Relaxed structures from a DFT study of Mo at the coincidence interface of Rh(111) with O-terminated α-quartz SiO2(0001)

They can include metastable forms and reference structures, such as a clean host or a free molecule. Learned potentials proposed many of the starting structures, and made any amorphous part.

A periodic cell (MoO48Rh91Si20), relaxed in r2SCAN with the first 25 atoms held:
160
Lattice="9.4058 2.3273 0 -6.7184 6.982 0 1.2485 0.1723 25.9086" pbc="T T T"
Si 6.759 2.801 22.11
Si -1.368 5.138 22.058
Si 3.538 5.823 22.062
Si 2.086 1.313 22.208
O 3.373 4.377 22.746
O -1.417 3.805 22.944
O 6.399 4.162 22.872
O -1.533 6.417 23.088
O -4.511 6.906 23.083
O 6.554 1.607 23.213
O 1.36 2.375 23.244
O 3.611 6.901 23.314
Rh -2.983 6.443 24.559
Rh 3.714 4.147 24.734
Rh -0.254 1.803 24.829
Rh 5.121 1.808 24.815
Rh 1.062 4.144 24.845
Rh 6.403 4.155 24.824
Rh -0.327 6.392 24.82
Rh 5.032 6.444 24.834
Rh 1.053 8.769 24.837
Rh 3.719 8.832 24.817
Rh 2.431 1.874 24.937
Rh -1.655 4.065 24.865
Rh 2.333 6.461 24.858
Rh 2.507 0.867 1.043
Rh 3.825 3.199 1.036
Rh 6.52 3.208 1.039
Rh -0.218 5.515 1.03
Rh 5.142 5.526 1.048
Rh 1.154 7.863 1.047
Rh -0.192 0.851 1.104
Rh -1.563 3.198 1.106
Rh 1.156 3.204 1.113
Rh -2.921 5.521 1.055
Rh 2.478 5.516 1.113
Rh -1.547 7.833 1.117
Rh 3.844 7.854 1.061
Rh 7.857 2.394 3.242
Rh -4.24 4.741 3.244
Rh -0.202 2.4 3.267
Rh 2.487 2.399 3.259
Rh 5.177 2.397 3.272
Rh -1.56 4.717 3.28
Rh 1.135 4.735 3.268
Rh 3.828 4.723 3.254
Rh 6.515 4.719 3.268
Rh -0.209 7.047 3.253
Rh 2.48 7.05 3.287
Rh -5.575 7.054 3.255
Rh -2.88 7.053 3.287
Rh 1.142 1.624 5.464
Rh 3.823 1.623 5.472
Rh 6.512 1.626 5.457
Rh -2.897 3.942 5.46
Rh -0.204 3.949 5.458
Rh 2.482 3.948 5.463
Rh 5.165 3.947 5.457
Rh 7.86 3.945 5.459
Rh -4.238 6.274 5.458
Rh -1.548 6.273 5.467
Rh 1.146 6.282 5.461
Rh 3.823 6.277 5.465
Rh 2.485 8.606 5.461
Rh -0.202 5.513 7.625
Rh 5.174 5.51 7.628
Rh -0.2 0.847 7.655
Rh 2.472 0.836 7.656
Rh -1.538 3.162 7.667
Rh 1.135 3.179 7.673
Rh 3.814 3.179 7.667
Rh 6.517 3.171 7.666
Rh -2.887 5.49 7.66
Rh 2.476 5.492 7.684
Rh -1.552 7.83 7.664
Rh 1.146 7.829 7.654
Rh 3.816 7.823 7.677
Rh 5.154 2.403 9.794
Rh 6.49 4.7 9.842
Rh -2.904 7.039 9.812
Rh -0.208 7.046 9.812
Rh 5.162 7.048 9.817
Rh -0.204 2.38 9.859
Rh 7.848 2.386 9.891
Rh -1.533 4.67 9.858
Rh 1.153 4.734 9.887
Rh 3.768 4.723 9.871
Rh -5.569 7.033 9.855
Rh 2.483 7.046 9.932
Rh 2.446 2.422 9.951
Rh 3.831 1.603 11.926
Rh -2.914 3.939 11.935
Rh 5.13 3.948 11.942
Rh -1.544 6.207 11.901
Rh 6.476 1.686 11.99
Rh -0.126 3.972 12.026
Rh 7.845 4.005 12.019
Rh 3.815 6.29 12.043
Rh 1.108 6.375 12.041
Rh 2.467 8.596 12.037
Rh 1.155 1.572 12.072
Rh -4.187 6.278 12.064
Mo 2.507 3.865 12.261
O 5.023 1.435 13.729
O 9.827 2.55 13.716
O 5.418 5.989 13.657
O 3.828 3.718 13.806
O 1.261 4.131 13.824
O 7.936 4.375 13.985
O 0.396 6.616 14.118
O -3.691 6.214 14.273
Rh -1.66 6.532 14.335
Si 4.381 2.553 14.789
Si 8.944 3.416 14.791
Si -3.601 4.678 14.842
Si 1.196 5.415 14.855
O -1.981 4.71 15.328
O 2.648 5.961 15.29
O 3.282 1.805 15.694
O 0.654 1.886 15.655
O 5.562 3.136 15.695
O 8.117 2.49 15.853
O 0.448 4.942 16.212
O 5.029 6.537 16.17
Si 1.934 1.574 16.571
Si 3.539 6.097 16.63
Si 6.727 2.561 16.665
Si -1.056 4.691 16.718
O -4.869 7.064 17.196
O -0.405 8.062 17.152
O -1.214 3.249 17.368
O 3.505 4.696 17.422
O 3.018 7.262 17.613
O 1.95 2.598 17.807
O -1.5 5.837 17.77
O 6.769 3.504 17.969
Si 3.758 8.515 18.323
Si -0.947 7.228 18.429
Si 2.631 3.867 18.509
Si 7.349 4.88 18.56
O 9.291 2.354 19.044
O 6.164 5.863 18.988
O 1.441 4.745 19.13
O -2.161 7.984 19.185
O 4.805 8.022 19.442
O 0.257 7.002 19.482
O 3.612 3.402 19.691
O -1.088 2.294 19.825
Si 5.694 6.882 20.148
Si 4.369 2.14 20.343
Si 9.106 3.303 20.339
Si 1.046 5.824 20.263
O 5.83 2.604 20.809
O 1.174 1.297 20.881
O -2.464 5.267 20.876
O 2.358 6.321 21.05
O 4.892 6.013 21.222
O 0.08 5.178 21.361
O 3.568 1.614 21.641
O 8.281 2.651 21.558

A periodic cell (MoO48Rh91Si20), relaxed in r2SCAN with the first 25 atoms held:
160
Lattice="9.4058 2.3273 0 -6.7184 6.982 0 1.2485 0.1723 25.9086" pbc="T T T"
Si 6.759 2.801 22.11
Si -1.368 5.138 22.058
Si 3.538 5.823 22.062
Si 2.086 1.313 22.208
O 3.373 4.377 22.746
O -1.417 3.805 22.944
O 6.399 4.162 22.872
O -1.533 6.417 23.088
O -4.511 6.906 23.083
O 6.554 1.607 23.213
O 1.36 2.375 23.244
O 3.611 6.901 23.314
Rh -2.983 6.443 24.559
Rh 3.714 4.147 24.734
Rh -0.254 1.803 24.829
Rh 5.121 1.808 24.815
Rh 1.062 4.144 24.845
Rh 6.403 4.155 24.824
Rh -0.327 6.392 24.82
Rh 5.032 6.444 24.834
Rh 1.053 8.769 24.837
Rh 3.719 8.832 24.817
Rh 2.431 1.874 24.937
Rh -1.655 4.065 24.865
Rh 2.333 6.461 24.858
Rh 2.515 0.873 1.044
Rh 3.832 3.205 1.04
Rh 6.527 3.215 1.038
Rh -0.211 5.52 1.03
Rh 5.148 5.529 1.047
Rh 1.161 7.868 1.048
Rh -0.185 0.856 1.106
Rh -1.555 3.204 1.104
Rh 1.166 3.211 1.111
Rh -2.914 5.528 1.052
Rh 2.486 5.524 1.113
Rh -1.538 7.842 1.119
Rh 3.851 7.861 1.061
Rh 7.871 2.406 3.244
Rh -4.224 4.752 3.237
Rh -0.188 2.413 3.264
Rh 2.501 2.412 3.256
Rh 5.191 2.406 3.28
Rh -1.544 4.733 3.275
Rh 1.152 4.748 3.269
Rh 3.845 4.736 3.263
Rh 6.535 4.733 3.262
Rh -5.56 7.066 3.26
Rh -2.866 7.064 3.286
Rh -0.191 7.058 3.255
Rh 2.498 7.063 3.29
Rh 1.162 1.642 5.46
Rh 3.852 1.642 5.467
Rh 6.54 1.643 5.461
Rh -2.878 3.965 5.455
Rh -0.184 3.972 5.455
Rh 2.506 3.969 5.46
Rh 5.192 3.971 5.455
Rh 7.885 3.966 5.46
Rh -4.216 6.294 5.466
Rh -1.523 6.29 5.464
Rh 1.171 6.302 5.466
Rh 3.848 6.297 5.466
Rh 2.509 8.625 5.471
Rh 2.517 0.876 7.636
Rh 6.535 3.205 7.642
Rh -0.159 5.53 7.64
Rh 5.201 5.535 7.64
Rh -0.174 0.87 7.664
Rh -1.509 3.189 7.66
Rh 1.159 3.2 7.657
Rh 3.847 3.197 7.666
Rh -2.861 5.517 7.661
Rh 2.513 5.504 7.68
Rh -1.509 7.847 7.668
Rh 1.182 7.858 7.657
Rh 3.852 7.858 7.686
Rh 2.521 2.412 9.844
Rh 5.214 2.431 9.803
Rh -2.872 7.066 9.812
Rh -0.153 7.069 9.813
Rh 5.201 7.075 9.825
Rh -0.177 2.406 9.854
Rh 7.914 2.387 9.917
Rh -1.492 4.704 9.853
Rh 1.212 4.743 9.906
Rh 3.837 4.745 9.862
Rh 6.538 4.72 9.856
Rh -5.567 7.044 9.915
Rh 2.525 7.068 9.932
Rh 3.844 1.623 11.917
Rh -2.833 3.997 11.948
Rh -1.505 6.268 11.889
Rh 1.195 1.646 11.962
Rh 6.536 1.696 12
Rh -0.162 3.982 12.03
Rh 5.209 3.968 11.962
Rh 7.913 3.991 12.036
Rh -4.199 6.333 12.103
Rh 1.134 6.44 12.088
Rh 3.891 6.386 12.053
Mo 2.537 8.627 12.108
Rh 2.513 4.048 12.219
O 5.44 6.005 13.626
O 5.092 1.416 13.716
O 3.947 3.705 13.742
O 1.138 4.081 13.785
O 7.95 4.134 14.017
O 2.628 8.853 13.968
O 0.389 6.607 14.153
O -3.72 6.23 14.283
Rh -1.658 6.523 14.333
Si 4.442 2.553 14.753
Si -3.626 4.686 14.836
Si 1.157 5.343 14.832
Si 8.882 3.163 14.883
O -2.014 4.699 15.325
O 2.617 5.863 15.287
O 0.792 1.607 15.418
O 3.365 1.784 15.676
O 5.598 3.138 15.701
O 4.991 6.515 16.139
O 8.119 2.539 16.164
O 0.415 4.86 16.196
Si 1.99 1.498 16.486
Si 3.507 6.073 16.616
Si -1.084 4.616 16.71
Si 6.643 2.561 16.79
O -4.802 7.038 17.222
O -0.52 8.047 17.189
O -1.279 3.153 17.319
O 3.5 4.695 17.447
O 1.881 2.61 17.648
O 3.01 7.266 17.581
O -1.495 5.75 17.788
O 6.611 3.495 18.1
Si 3.754 8.507 18.316
Si 2.6 3.801 18.456
Si -0.967 7.146 18.453
Si 7.305 4.865 18.579
O 9.292 2.369 19.023
O 6.171 5.911 18.986
O 1.427 4.654 19.147
O -2.164 7.854 19.273
O 0.294 6.947 19.44
O 4.759 8.014 19.473
O 3.581 3.268 19.606
O -1.092 2.3 19.817
Si 1.057 5.772 20.249
Si 5.683 6.895 20.164
Si 4.369 2.082 20.348
Si 9.106 3.307 20.327
O 5.814 2.594 20.817
O 1.174 1.299 20.878
O -2.478 5.28 20.892
O 2.366 6.289 21.029
O 4.9 5.999 21.23
O 0.077 5.171 21.359
O 8.276 2.652 21.542
O 3.571 1.618 21.669

A periodic cell (MoO48Rh91Si20), relaxed in r2SCAN with the first 25 atoms held:
160
Lattice="9.4058 2.3273 0 -6.7184 6.982 0 1.2485 0.1723 25.9086" pbc="T T T"
Si 6.759 2.801 22.11
Si -1.368 5.138 22.058
Si 3.538 5.823 22.062
Si 2.086 1.313 22.208
O 3.373 4.377 22.746
O -1.417 3.805 22.944
O 6.399 4.162 22.872
O -1.533 6.417 23.088
O -4.511 6.906 23.083
O 6.554 1.607 23.213
O 1.36 2.375 23.244
O 3.611 6.901 23.314
Rh -2.983 6.443 24.559
Rh 3.714 4.147 24.734
Rh -0.254 1.803 24.829
Rh 5.121 1.808 24.815
Rh 1.062 4.144 24.845
Rh 6.403 4.155 24.824
Rh -0.327 6.392 24.82
Rh 5.032 6.444 24.834
Rh 1.053 8.769 24.837
Rh 3.719 8.832 24.817
Rh 2.431 1.874 24.937
Rh -1.655 4.065 24.865
Rh 2.333 6.461 24.858
Rh 2.514 0.874 1.045
Rh 3.83 3.206 1.038
Rh 6.525 3.214 1.039
Rh -0.212 5.52 1.03
Rh 5.146 5.53 1.046
Rh 1.159 7.868 1.046
Rh -0.187 0.856 1.107
Rh -1.556 3.204 1.106
Rh 1.164 3.211 1.11
Rh -2.916 5.528 1.052
Rh 2.485 5.524 1.116
Rh -1.539 7.84 1.118
Rh 3.85 7.861 1.061
Rh 7.871 2.405 3.244
Rh -4.226 4.75 3.237
Rh -0.188 2.413 3.267
Rh 2.499 2.41 3.253
Rh 5.192 2.406 3.276
Rh -1.547 4.731 3.275
Rh 1.149 4.749 3.272
Rh 3.84 4.734 3.263
Rh 6.531 4.731 3.264
Rh -5.562 7.065 3.259
Rh -2.869 7.064 3.287
Rh -0.194 7.058 3.255
Rh 2.497 7.062 3.292
Rh 1.162 1.64 5.463
Rh 3.846 1.64 5.47
Rh 6.532 1.643 5.459
Rh -2.881 3.965 5.453
Rh -0.189 3.969 5.456
Rh 2.505 3.966 5.459
Rh 5.189 3.966 5.457
Rh 7.88 3.963 5.462
Rh -4.219 6.296 5.468
Rh -1.527 6.291 5.464
Rh 1.168 6.298 5.465
Rh 3.844 6.295 5.465
Rh 2.506 8.625 5.468
Rh 1.171 3.213 7.638
Rh -0.169 5.523 7.643
Rh 5.184 5.54 7.617
Rh 1.171 7.841 7.636
Rh -0.179 0.876 7.662
Rh 2.495 0.871 7.666
Rh -1.512 3.189 7.657
Rh 3.846 3.201 7.674
Rh 6.547 3.194 7.657
Rh -2.864 5.511 7.661
Rh 2.505 5.525 7.703
Rh -1.518 7.846 7.67
Rh 3.84 7.86 7.686
Rh 5.21 2.433 9.801
Rh 6.544 4.718 9.844
Rh -2.87 7.059 9.816
Rh -0.159 7.069 9.818
Rh 5.192 7.068 9.819
Rh -0.204 2.391 9.885
Rh 2.518 2.419 9.858
Rh 7.89 2.421 9.913
Rh -1.501 4.701 9.852
Rh 1.198 4.744 9.898
Rh 3.83 4.747 9.866
Rh -5.546 7.057 9.891
Rh 2.516 7.066 9.94
Rh 3.885 1.616 11.92
Rh -1.547 6.244 11.901
Rh 1.187 1.63 11.972
Rh 6.525 1.713 12.005
Rh -2.802 3.948 11.957
Rh -0.163 3.973 12.033
Rh 5.219 3.974 11.974
Rh 3.914 6.338 12.028
Mo 7.852 3.983 12.078
Rh -4.193 6.35 12.102
Rh 1.118 6.411 12.071
Rh 2.534 8.659 12.06
Rh 2.472 4.032 12.186
O 5.455 6.025 13.638
O 5.109 1.412 13.726
O 3.955 3.699 13.725
O 1.136 4.065 13.791
O 8.039 3.976 13.949
O 2.751 8.715 14.031
O 0.408 6.597 14.135
O -3.691 6.255 14.287
Rh -1.637 6.523 14.343
Si 4.456 2.563 14.749
Si -3.623 4.713 14.842
Si 1.168 5.336 14.829
Si 8.985 3.001 14.883
O -2.005 4.695 15.325
O 2.633 5.833 15.285
O 0.797 1.596 15.423
O 3.38 1.806 15.684
O 5.63 3.149 15.679
O 4.996 6.537 16.143
O 8.135 2.514 16.165
O 0.42 4.874 16.198
Si 2.002 1.51 16.488
Si 3.513 6.081 16.613
Si -1.077 4.622 16.713
Si 6.658 2.56 16.781
O -4.789 7.051 17.231
O -0.531 8.054 17.183
O -1.267 3.159 17.323
O 3.518 4.712 17.462
O 1.886 2.629 17.642
O 3.008 7.281 17.567
O -1.496 5.756 17.789
O 6.625 3.495 18.089
Si 3.759 8.512 18.313
Si 2.607 3.814 18.457
Si -0.97 7.153 18.452
Si 7.312 4.867 18.577
O 9.296 2.372 19.022
O 6.176 5.908 18.986
O 1.43 4.666 19.144
O -2.166 7.859 19.272
O 0.293 6.956 19.439
O 4.759 8.007 19.47
O 3.578 3.272 19.612
O -1.09 2.299 19.819
Si 1.056 5.78 20.248
Si 5.684 6.891 20.162
Si 9.108 3.307 20.327
Si 4.368 2.085 20.35
O 5.814 2.596 20.817
O 1.176 1.298 20.878
O -2.48 5.278 20.894
O 2.364 6.293 21.032
O 4.898 5.996 21.228
O 0.075 5.174 21.355
O 8.276 2.651 21.542
O 3.572 1.619 21.671

A periodic cell (MoO48Rh91Si20), relaxed in r2SCAN with the first 25 atoms held:
160
Lattice="9.4058 2.3273 0 -6.7184 6.982 0 1.2485 0.1723 25.9086" pbc="T T T"
Si 6.759 2.801 22.11
Si -1.368 5.138 22.058
Si 3.538 5.823 22.062
Si 2.086 1.313 22.208
O 3.373 4.377 22.746
O -1.417 3.805 22.944
O 6.399 4.162 22.872
O -1.533 6.417 23.088
O -4.511 6.906 23.083
O 6.554 1.607 23.213
O 1.36 2.375 23.244
O 3.611 6.901 23.314
Rh -2.983 6.443 24.559
Rh 3.714 4.147 24.734
Rh -0.254 1.803 24.829
Rh 5.121 1.808 24.815
Rh 1.062 4.144 24.845
Rh 6.403 4.155 24.824
Rh -0.327 6.392 24.82
Rh 5.032 6.444 24.834
Rh 1.053 8.769 24.837
Rh 3.719 8.832 24.817
Rh 2.431 1.874 24.937
Rh -1.655 4.065 24.865
Rh 2.333 6.461 24.858
Rh 2.506 0.859 1.045
Rh 3.823 3.192 1.036
Rh 6.518 3.203 1.04
Rh -0.22 5.508 1.031
Rh 1.152 7.857 1.048
Rh -0.194 0.844 1.105
Rh -1.563 3.191 1.106
Rh 1.153 3.196 1.118
Rh -2.923 5.514 1.054
Rh 2.475 5.509 1.113
Rh 5.14 5.52 1.05
Rh -1.549 7.826 1.118
Rh 3.841 7.846 1.068
Rh 7.856 2.381 3.245
Rh -0.204 2.387 3.273
Rh 2.485 2.386 3.261
Rh 5.176 2.383 3.273
Rh -4.245 4.724 3.252
Rh -1.562 4.704 3.28
Rh 1.133 4.723 3.273
Rh 3.825 4.709 3.253
Rh 6.514 4.705 3.267
Rh -5.576 7.042 3.263
Rh -2.884 7.038 3.291
Rh -0.211 7.033 3.253
Rh 2.477 7.04 3.293
Rh 1.142 1.608 5.474
Rh 3.822 1.602 5.473
Rh 6.509 1.606 5.461
Rh -2.9 3.925 5.461
Rh -0.207 3.933 5.468
Rh 2.476 3.928 5.464
Rh 5.163 3.93 5.455
Rh 7.858 3.928 5.46
Rh -4.237 6.256 5.475
Rh -1.549 6.255 5.466
Rh 1.138 6.259 5.464
Rh 3.818 6.254 5.472
Rh 2.483 8.584 5.466
Rh -0.211 0.816 7.645
Rh 5.165 5.48 7.644
Rh 2.466 0.829 7.678
Rh -1.538 3.136 7.662
Rh 6.517 3.144 7.668
Rh 1.123 3.164 7.698
Rh 3.811 3.158 7.657
Rh -2.901 5.467 7.656
Rh -0.199 5.48 7.651
Rh 2.476 5.475 7.676
Rh -1.552 7.798 7.669
Rh 1.139 7.8 7.66
Rh 3.807 7.803 7.68
Rh 5.143 2.375 9.802
Rh 6.469 4.679 9.822
Rh -5.579 7 9.841
Rh -2.897 6.992 9.823
Rh -0.213 7.007 9.819
Rh 5.155 7.019 9.827
Rh -0.195 2.395 9.909
Rh 2.456 2.358 9.906
Rh 7.837 2.352 9.885
Rh -1.533 4.646 9.856
Rh 3.765 4.698 9.852
Rh 2.469 7.017 9.94
Rh 1.124 4.684 9.984
Rh 3.818 1.551 11.921
Rh 5.136 3.92 11.944
Rh -1.506 6.143 11.934
Rh 1.173 1.509 12.013
Rh 6.449 1.61 11.99
Rh -2.873 3.9 11.952
Rh 7.788 3.921 11.955
Rh 3.821 6.288 12.035
Rh 2.487 8.584 12.037
Rh -4.169 6.206 12.07
Rh 1.091 6.371 12.065
Rh 2.416 3.964 12.178
Mo -0.294 3.746 12.319
O 5.049 1.407 13.733
O 9.835 2.656 13.694
O 3.858 3.68 13.706
O 5.514 5.934 13.698
O -1.084 2.471 13.825
O 1.06 4.17 13.819
O 0.411 6.701 14.171
O -3.68 6.191 14.274
Rh -1.646 6.532 14.375
Si -0.37 1.292 14.731
Si 4.366 2.555 14.735
Si -3.571 4.665 14.859
Si 1.179 5.455 14.858
O 2.68 5.896 15.249
O -1.962 4.719 15.383
O 3.297 1.79 15.667
O 0.705 1.976 15.705
O 8.018 2.765 15.657
O 5.484 3.197 15.689
O 0.482 5.007 16.25
O 5.033 6.548 16.178
Si 1.985 1.598 16.597
Si 6.711 2.682 16.602
Si 3.537 6.11 16.608
Si -1.021 4.765 16.759
O -0.299 8.162 17.129
O -4.864 7.085 17.197
O -1.136 3.342 17.452
O 3.518 4.746 17.458
O 2.989 7.311 17.54
O -1.477 5.956 17.748
O 2.028 2.607 17.84
O 6.791 3.602 17.915
Si 3.741 8.53 18.304
Si -0.893 7.336 18.4
Si 2.644 3.911 18.534
Si 7.376 4.939 18.58
O 9.278 2.377 19.024
O 6.178 5.91 18.989
O 4.591 1.109 19.128
O 1.424 4.777 19.116
O 4.767 8.018 19.434
O 0.279 7.06 19.479
O 3.604 3.472 19.743
O -1.103 2.297 19.859
Si 5.682 6.906 20.155
Si 4.367 2.184 20.34
Si 9.099 3.299 20.343
Si 1.04 5.856 20.255
O 5.832 2.628 20.809
O 1.168 1.288 20.883
O -2.484 5.293 20.892
O 2.356 6.325 21.052
O 4.889 6.017 21.218
O 0.065 5.197 21.335
O 3.564 1.607 21.615
O 8.279 2.632 21.555

A periodic cell (MoO48Rh91Si20), relaxed in r2SCAN with the first 25 atoms held:
160
Lattice="9.4058 2.3273 0 -6.7184 6.982 0 1.2485 0.1723 25.9086" pbc="T T T"
Si 6.759 2.801 22.11
Si -1.368 5.138 22.058
Si 3.538 5.823 22.062
Si 2.086 1.313 22.208
O 3.373 4.377 22.746
O -1.417 3.805 22.944
O 6.399 4.162 22.872
O -1.533 6.417 23.088
O -4.511 6.906 23.083
O 6.554 1.607 23.213
O 1.36 2.375 23.244
O 3.611 6.901 23.314
Rh -2.983 6.443 24.559
Rh 3.714 4.147 24.734
Rh -0.254 1.803 24.829
Rh 5.121 1.808 24.815
Rh 1.062 4.144 24.845
Rh 6.403 4.155 24.824
Rh -0.327 6.392 24.82
Rh 5.032 6.444 24.834
Rh 1.053 8.769 24.837
Rh 3.719 8.832 24.817
Rh 2.431 1.874 24.937
Rh -1.655 4.065 24.865
Rh 2.333 6.461 24.858
Rh 2.507 0.879 1.047
Rh 3.822 3.209 1.037
Rh 6.517 3.22 1.039
Rh -0.222 5.525 1.033
Rh 5.14 5.536 1.048
Rh 1.152 7.873 1.047
Rh -0.196 0.864 1.104
Rh -1.565 3.21 1.105
Rh 1.152 3.216 1.113
Rh -2.923 5.534 1.054
Rh 2.477 5.528 1.111
Rh -1.548 7.845 1.117
Rh 3.842 7.867 1.059
Rh 7.852 2.418 3.239
Rh -4.245 4.762 3.237
Rh -0.207 2.426 3.268
Rh 2.481 2.424 3.258
Rh 5.171 2.42 3.272
Rh -1.566 4.745 3.286
Rh 3.822 4.746 3.259
Rh 6.51 4.743 3.267
Rh 1.132 4.757 3.272
Rh -5.581 7.077 3.257
Rh -2.887 7.079 3.287
Rh -0.209 7.068 3.257
Rh 2.478 7.073 3.285
Rh 1.137 1.658 5.463
Rh 3.818 1.659 5.474
Rh 6.505 1.665 5.453
Rh -2.909 3.979 5.455
Rh -0.212 3.987 5.464
Rh 2.478 3.982 5.47
Rh 5.159 3.982 5.465
Rh 7.852 3.98 5.455
Rh -4.247 6.313 5.463
Rh -1.555 6.311 5.466
Rh 1.139 6.322 5.455
Rh 3.818 6.311 5.466
Rh 2.477 8.642 5.461
Rh -1.533 3.222 7.637
Rh 5.153 5.546 7.642
Rh -0.189 5.553 7.641
Rh -1.552 7.864 7.643
Rh -0.218 0.897 7.656
Rh 2.464 0.897 7.671
Rh 1.133 3.226 7.673
Rh 3.813 3.227 7.687
Rh 6.506 3.214 7.67
Rh -2.897 5.538 7.65
Rh 2.469 5.542 7.68
Rh 1.141 7.878 7.657
Rh 3.806 7.871 7.671
Rh -1.533 4.74 9.832
Rh 6.492 4.753 9.815
Rh -2.906 7.096 9.8
Rh -0.213 7.119 9.802
Rh 5.155 7.098 9.791
Rh -0.218 2.431 9.866
Rh 2.452 2.427 9.906
Rh 7.82 2.445 9.897
Rh 5.154 2.489 9.856
Rh 1.153 4.774 9.887
Rh -5.588 7.083 9.857
Rh 2.461 7.1 9.927
Rh 3.818 4.74 9.974
Rh 3.806 1.643 11.927
Rh -2.857 4.001 11.874
Rh -1.563 6.31 11.871
Rh 1.154 1.589 12.043
Rh 6.432 1.775 12.032
Rh -0.223 4.027 12.017
Rh 7.767 4.029 12.039
Rh 3.804 6.39 11.997
Rh 2.436 8.686 12.041
Rh -4.222 6.298 12.053
Rh 1.074 6.445 12.06
Rh 2.43 4.036 12.182
Mo 5.133 4.151 12.15
O 5.499 5.779 13.592
O 9.818 2.575 13.725
O 5.014 1.353 13.751
O 3.969 3.652 13.757
O 1.098 4.084 13.785
O 7.87 4.34 14.026
O 0.361 6.617 14.135
O -3.725 6.033 14.215
Rh -1.686 6.446 14.321
Si 4.386 2.476 14.799
Si 8.908 3.401 14.806
Si 1.14 5.358 14.812
Si 5.823 6.835 14.794
O 2.622 5.862 15.231
O -1.988 4.621 15.32
O 3.216 1.787 15.646
O 0.6 1.874 15.689
O 5.542 3.058 15.736
O 8.108 2.433 15.856
O 5.012 6.378 16.096
O 0.429 4.918 16.209
Si 1.898 1.542 16.567
Si 3.505 6.019 16.576
Si 6.729 2.494 16.684
Si -1.067 4.64 16.718
O -4.881 7.02 17.162
O -0.403 7.995 17.16
O -1.223 3.201 17.372
O 3.46 4.639 17.398
O 3.03 7.214 17.546
O 1.943 2.535 17.826
O -1.527 5.787 17.767
O 6.778 3.444 17.983
Si 3.76 8.458 18.288
Si -0.96 7.17 18.434
Si 2.617 3.818 18.51
Si 7.355 4.824 18.567
O 9.302 2.281 19.046
O 6.17 5.799 19.008
O 1.432 4.69 19.15
O -2.159 7.944 19.198
O 4.821 7.967 19.392
O 0.252 6.95 19.476
O 3.626 3.373 19.673
O -1.062 2.243 19.813
Si 5.707 6.851 20.14
Si 4.377 2.117 20.341
Si 9.119 3.248 20.333
Si 1.049 5.789 20.268
O 5.835 2.591 20.807
O 1.184 1.257 20.876
O -2.451 5.252 20.859
O 2.366 6.306 21.034
O 4.899 6.015 21.233
O 0.091 5.166 21.384
O 3.569 1.615 21.644
O 8.282 2.628 21.559
